Relaxed point defects in BeO (F-43m)

Each is one defect in a periodic cell, named by the atoms that it adds and removes. Nearby atoms may have rearranged, and its site needn't be the most stable one. Unless it was free, the lattice is the bulk crystal's, which may come from another functional.

One interstitial Na atom (Be51NaO51, charge +1), loosely relaxed in r2SCAN:
103
Lattice="-7.5919 1.898 5.6939 -7.5919 1.898 -5.6939 -1.898 -7.5919 5.6939" pbc="T T T"
Be -7.618 -0.001 -3.798
Be -9.434 1.932 -3.765
O -8.568 -0.945 -2.859
O -6.67 0.942 -2.853
O -10.172 1.185 -2.626
Be -7.631 -1.903 -1.935
Be -9.445 0.049 -1.867
Be -5.714 0.001 -1.92
Be -11.195 2.079 -1.726
O -8.56 -2.848 -0.965
O -6.69 -0.952 -0.997
O -10.461 -0.935 -0.971
O -4.763 0.936 -0.951
O -12.34 0.955 -0.925
O -8.492 0.972 -0.885
Be -5.805 -1.915 -0.13
Be -7.628 -3.81 -0.03
Be -9.507 -1.894 -0.021
Be -11.387 -0.002 0.01
Be -7.608 0.002 -0.01
Be -3.8 -0.023 -0.034
Be -13.301 1.904 0.012
Be -9.446 1.914 0.048
O -4.827 -1.038 0.812
O -8.551 -4.749 0.928
O -6.667 -2.866 0.921
O -10.444 -2.843 0.931
O -12.342 -0.954 0.948
O -8.543 -0.951 0.939
O -0.961 -0.952 0.942
O -10.436 0.957 0.948
O -6.67 0.979 0.934
O -12.348 2.857 0.948
O -14.247 0.949 0.951
Be -4.217 -2.476 1.356
Be -5.832 0.096 1.845
Be -7.641 -5.718 1.891
Be -5.826 -3.899 1.905
Be -9.47 -3.773 1.876
Be -11.384 -1.901 1.885
Be -7.607 -1.901 1.875
Be -13.294 -0.002 1.893
Be -9.491 0.002 1.89
Be -11.395 1.901 1.893
Na -4.401 -1.07 2.735
O -10.367 -4.679 2.837
O -4.844 -2.98 2.796
O -12.329 -2.859 2.836
O -8.516 -2.831 2.833
O -14.244 -0.956 2.839
O -10.435 -0.952 2.836
O -6.635 -0.95 2.842
O -12.344 0.947 2.84
O -8.543 0.951 2.842
O -6.703 -4.787 2.854
O -2.86 -4.744 2.851
O -4.743 0.965 2.852
Be -9.489 -5.683 3.802
Be -5.713 -5.711 3.803
Be -11.328 -3.773 3.765
Be -7.632 -3.818 3.799
Be -3.806 -3.827 3.799
Be -13.304 -1.925 3.763
Be -9.462 -1.885 3.772
Be -11.386 -0.001 3.769
Be -7.61 0.016 3.807
Be -9.498 1.901 3.788
Be -5.842 -1.96 3.902
O -2.862 -6.648 4.74
O -10.391 -2.857 4.71
O -14.248 -2.849 4.736
O -12.344 -0.983 4.719
O -8.537 -0.945 4.743
O -10.445 0.939 4.727
O -6.65 0.946 4.74
O -4.765 -4.756 4.75
O -8.541 -4.743 4.757
O -6.69 -2.879 4.783
O -12.267 -4.623 4.853
Be -11.363 -2.003 5.563
Be -7.59 -5.683 5.68
Be -3.809 -5.709 5.695
Be -13.309 -3.754 5.722
Be -9.471 -3.799 5.705
Be -5.696 -3.819 5.719
Be -7.622 -1.892 5.728
Be -9.493 0.015 5.681
Be -7.609 1.894 5.687
O -4.764 -6.672 6.644
O -6.649 -4.755 6.648
O -12.346 -2.807 6.641
O -10.453 -1.015 6.573
O -10.43 -4.715 6.67
O -8.55 -2.846 6.658
Be -9.51 -5.665 7.607
Be -5.689 -5.698 7.581
Be -11.391 -3.788 7.609
Be -7.599 -3.803 7.595
Be -9.501 -1.905 7.607
O -12.349 -4.738 8.536
O -8.549 -4.746 8.546
Be -7.608 -5.689 9.494
Be -9.505 -3.801 9.491

One interstitial Na atom (Be51NaO51, atomic moments summing to 0.7 μB), relaxed in r2SCAN:
103
Lattice="-7.5919 1.898 5.6939 -7.5919 1.898 -5.6939 -1.898 -7.5919 5.6939" pbc="T T T"
Be -7.615 0.002 -3.791
Be -9.435 1.933 -3.765
O -8.55 -0.946 -2.842
O -6.666 0.945 -2.847
O -10.182 1.17 -2.637
Be -7.609 -1.907 -1.916
Be -9.443 0.042 -1.869
Be -5.713 -0.012 -1.905
Be -11.19 2.077 -1.736
O -8.571 -2.853 -0.975
O -6.665 -0.974 -0.974
O -10.452 -0.936 -0.962
O -4.762 0.955 -0.967
O -12.339 0.956 -0.916
O -8.489 0.965 -0.892
Be -7.643 -3.809 -0.026
Be -5.713 -2.003 -0.046
Be -9.5 -1.894 -0.021
Be -11.385 -0.001 0.009
Be -7.591 -0.017 -0.018
Be -3.802 -0.002 -0.036
Be -13.306 1.897 0.012
Be -9.441 1.911 0.044
O -4.815 -0.926 0.831
O -8.564 -4.758 0.931
O -6.759 -2.871 0.922
O -10.438 -2.844 0.929
O -12.343 -0.956 0.946
O -8.548 -0.943 0.936
O -0.95 -0.942 0.946
O -14.255 0.946 0.95
O -10.435 0.96 0.946
O -6.676 0.988 0.925
O -12.365 2.84 0.947
Be -4.189 -2.432 1.357
Be -5.74 -3.829 1.822
Be -5.811 0.093 1.803
Be -7.626 -5.705 1.895
Be -9.472 -3.774 1.883
Be -11.381 -1.903 1.884
Be -7.626 -1.908 1.874
Be -13.3 -0.004 1.892
Be -9.488 0.001 1.885
Be -11.401 1.903 1.892
O -6.686 -4.763 2.835
O -10.375 -4.677 2.848
O -2.863 -4.749 2.848
O -12.328 -2.869 2.819
O -8.537 -2.829 2.85
Na -4.431 -1.057 2.754
O -14.259 -0.962 2.819
O -6.634 -0.957 2.835
O -10.428 -0.949 2.821
O -8.541 0.945 2.841
O -12.35 0.954 2.825
O -4.829 -2.966 2.871
O -4.738 0.974 2.857
Be -13.305 -1.923 3.737
Be -11.397 -0.008 3.749
Be -9.489 -5.681 3.803
Be -5.715 -5.694 3.782
Be -11.333 -3.752 3.787
Be -7.625 -3.818 3.784
Be -3.806 -3.822 3.802
Be -9.488 -1.882 3.795
Be -7.601 0.004 3.796
Be -9.504 1.888 3.793
Be -5.831 -1.997 3.895
O -12.357 -0.981 4.599
O -2.861 -6.653 4.736
O -14.246 -2.852 4.738
O -10.429 -2.824 4.743
O -8.532 -0.942 4.74
O -10.45 0.933 4.729
O -6.65 0.943 4.736
O -4.759 -4.762 4.756
O -8.55 -4.732 4.752
O -12.262 -4.64 4.841
O -6.697 -2.885 4.792
Be -7.596 -5.678 5.669
Be -3.803 -5.709 5.692
Be -13.311 -3.785 5.727
Be -9.497 -3.777 5.703
Be -5.697 -3.824 5.715
Be -11.475 -1.921 5.654
Be -7.63 -1.895 5.726
Be -9.488 0.011 5.694
Be -7.607 1.891 5.687
O -4.749 -6.662 6.64
O -6.652 -4.76 6.644
O -10.382 -0.98 6.609
O -10.424 -4.731 6.67
O -12.361 -2.939 6.656
O -8.552 -2.851 6.657
Be -9.507 -5.672 7.603
Be -5.685 -5.702 7.576
Be -11.402 -3.812 7.603
Be -7.607 -3.805 7.587
Be -9.495 -1.895 7.609
O -12.35 -4.757 8.549
O -8.55 -4.751 8.544
Be -7.602 -5.688 9.495
Be -9.51 -3.8 9.482

One interstitial Na atom (Be104NaO104, charge -1), relaxed in r2SCAN:
209
Lattice="-7.5919 1.898 9.4899 -7.5919 -9.4899 1.898 7.5919 1.898 9.4899" pbc="T T T"
O -0.95 -0.952 0.951
O -6.635 -8.54 2.839
O -4.748 -6.643 2.846
O -2.856 -4.76 2.847
O -0.958 -2.863 2.85
O -2.837 -0.962 2.835
Be -7.575 -7.591 3.784
Be -5.69 -5.695 3.789
Be -3.794 -3.823 3.776
Be -1.848 -1.872 3.793
Be 0.002 -0.005 3.802
O -8.507 -8.534 4.713
O -6.629 -6.636 4.734
O -4.744 -4.746 4.741
O -2.806 -2.899 4.698
O -0.901 -0.964 4.705
O -4.731 -0.935 4.753
Be -9.461 -7.572 5.638
Be -3.652 -1.992 5.587
Be -5.676 -7.588 5.68
Be -7.584 -5.693 5.681
Be -3.792 -5.689 5.695
Be -5.698 -3.807 5.695
Be -1.865 -3.819 5.697
Be -0.009 -1.879 5.675
Be 1.905 -0.002 5.685
Be -2.002 0.274 5.844
O -10.405 -8.513 6.476
O -6.596 -8.533 6.61
O -8.521 -6.628 6.625
O -4.734 -6.632 6.643
O -6.645 -4.746 6.642
O -2.843 -4.742 6.647
O -0.928 -2.872 6.641
O -2.734 -1.043 6.599
O 0.979 -0.965 6.636
O 2.855 0.95 6.644
O -0.728 0.985 6.619
O -4.839 1.063 6.59
O -4.761 -2.899 6.662
O -6.699 -0.97 6.664
Na -4.669 -0.868 6.921
Be -3.275 0.504 7.305
Be -7.512 -7.569 7.56
Be -3.795 -7.589 7.594
Be -5.682 -5.683 7.599
Be -1.902 -5.688 7.598
Be -9.484 -5.637 7.556
Be -7.64 -3.846 7.596
Be -3.789 -3.803 7.614
Be 0.012 -3.8 7.588
Be -1.862 -1.915 7.599
Be 1.905 -1.905 7.583
Be 0.055 0.005 7.584
Be 3.796 -0.005 7.593
Be -11.11 -7.714 7.743
Be -5.873 -2.08 7.81
O -6.604 -6.616 8.541
O -2.847 -6.641 8.549
O -10.418 -6.442 8.511
O -8.545 -4.751 8.546
O -0.954 -4.74 8.545
O 0.95 -2.842 8.542
O 2.854 -0.953 8.544
O -0.933 -0.941 8.543
O 4.747 0.943 8.547
O -4.742 -4.745 8.564
O -6.758 -2.968 8.633
O -2.849 -2.853 8.56
O -6.651 0.935 8.553
O 0.979 0.951 8.559
O -2.84 0.952 8.692
O -4.959 -1.173 8.793
Be -9.528 -7.633 9.269
Be -13.309 -7.563 9.49
Be -5.686 -7.588 9.497
Be -1.9 -7.592 9.498
Be -11.391 -5.655 9.477
Be -7.605 -5.72 9.5
Be -3.791 -5.698 9.509
Be -0.006 -5.685 9.49
Be -9.506 -3.815 9.497
Be -1.898 -3.794 9.501
Be 1.894 -3.792 9.482
Be 0.006 -1.891 9.488
Be 3.796 -1.905 9.49
Be -5.735 -0.046 9.547
Be -1.899 -0.017 9.521
Be 1.908 0.003 9.497
Be 5.69 -0.005 9.503
Be -7.587 1.892 9.494
Be -3.815 1.891 9.515
Be -0.018 1.892 9.475
Be 3.802 1.894 9.502
Be -5.708 -3.861 9.564
Be -7.653 -1.92 9.557
Be -3.833 -1.944 9.554
O -12.336 -6.637 10.434
O -8.539 -6.65 10.433
O -0.949 -6.646 10.444
O 0.951 -4.742 10.437
O -0.941 -2.845 10.441
O 2.846 -2.846 10.442
O 4.74 -0.958 10.444
O 0.959 -0.948 10.446
O -4.734 -6.647 10.456
O -6.658 -4.783 10.48
O -2.838 -4.754 10.454
O -10.45 -4.737 10.456
O -8.576 -2.875 10.471
O -4.762 -2.925 10.513
O -6.715 -0.977 10.503
O -2.852 -0.979 10.464
O -4.773 0.936 10.456
O -0.941 0.941 10.458
O 2.855 0.945 10.451
Be -13.281 -5.696 11.381
Be -9.496 -5.725 11.368
Be -5.699 -5.717 11.415
Be -1.889 -5.698 11.397
Be -11.391 -3.804 11.387
Be -7.611 -3.822 11.41
Be -3.795 -3.826 11.424
Be 0.008 -3.794 11.384
Be -9.502 -1.907 11.403
Be -5.716 -1.924 11.407
Be -1.898 -1.906 11.394
Be 1.902 -1.897 11.387
Be -7.609 -0.004 11.415
Be -3.808 -0.012 11.38
Be 0.005 0.001 11.39
Be 3.805 -0.003 11.394
Be -5.698 1.892 11.389
Be -1.91 1.895 11.377
Be 1.894 1.898 11.392
Be 5.708 1.899 11.392
O -6.652 -6.657 12.349
O -10.45 -6.638 12.348
O -2.839 -6.648 12.344
O -8.557 -4.762 12.344
O -0.936 -4.74 12.329
O -6.662 -2.867 12.347
O -2.839 -2.853 12.342
O 0.956 -2.843 12.334
O -4.753 -0.959 12.329
O -0.942 -0.951 12.338
O 2.85 -0.95 12.346
O -6.634 0.947 12.331
O -2.853 0.944 12.329
O 0.949 0.948 12.349
O -4.748 -4.768 12.361
Be 3.823 1.919 13.249
Be -11.387 -5.695 13.283
Be -7.602 -5.701 13.283
Be -3.789 -5.697 13.297
Be -9.494 -3.81 13.283
Be -5.701 -3.798 13.288
Be -1.889 -3.791 13.279
Be -7.594 -1.904 13.288
Be -3.802 -1.9 13.276
Be 0.008 -1.895 13.281
Be -5.698 -0.007 13.278
Be -1.904 0 13.272
Be 1.901 0.003 13.292
Be -3.797 1.895 13.276
Be -0.032 1.9 13.26
O -12.33 -6.64 14.227
O -8.561 -6.644 14.229
O -4.756 -6.644 14.225
O -10.445 -4.742 14.238
O -6.661 -4.741 14.218
O -2.835 -4.724 14.205
O -8.541 -2.863 14.23
O -4.75 -2.836 14.213
O -0.937 -2.838 14.223
O -6.639 -0.958 14.224
O -2.846 -0.943 14.218
O 0.953 -0.946 14.238
O -4.739 0.946 14.224
O -0.957 0.948 14.229
O -2.851 2.846 14.234
Be 1.807 2.045 15.063
Be -9.501 -5.691 15.182
Be -5.673 -5.643 15.166
Be -7.589 -3.796 15.178
Be -3.806 -3.801 15.177
Be -5.699 -1.902 15.172
Be -1.904 -1.893 15.161
Be -3.799 -0.004 15.174
Be -0.014 -0.006 15.185
Be -1.904 1.897 15.183
O -6.702 -6.597 16.08
O -8.558 -4.735 16.131
O -4.767 -4.699 16.078
O -6.651 -2.845 16.124
O -2.847 -2.815 16.092
O -4.742 -0.952 16.122
O -0.956 -0.958 16.129
O -2.845 0.942 16.132
O -0.958 2.849 16.135
Be -7.621 -5.662 17.086
Be -5.675 -3.81 17.055
Be -3.801 -1.905 17.068
Be -1.904 -0.013 17.086
Be -0.017 1.897 17.099
O -6.673 -4.722 18.027
O -4.766 -2.826 18.023
O -2.852 -0.958 18.031
O -0.961 0.934 18.048
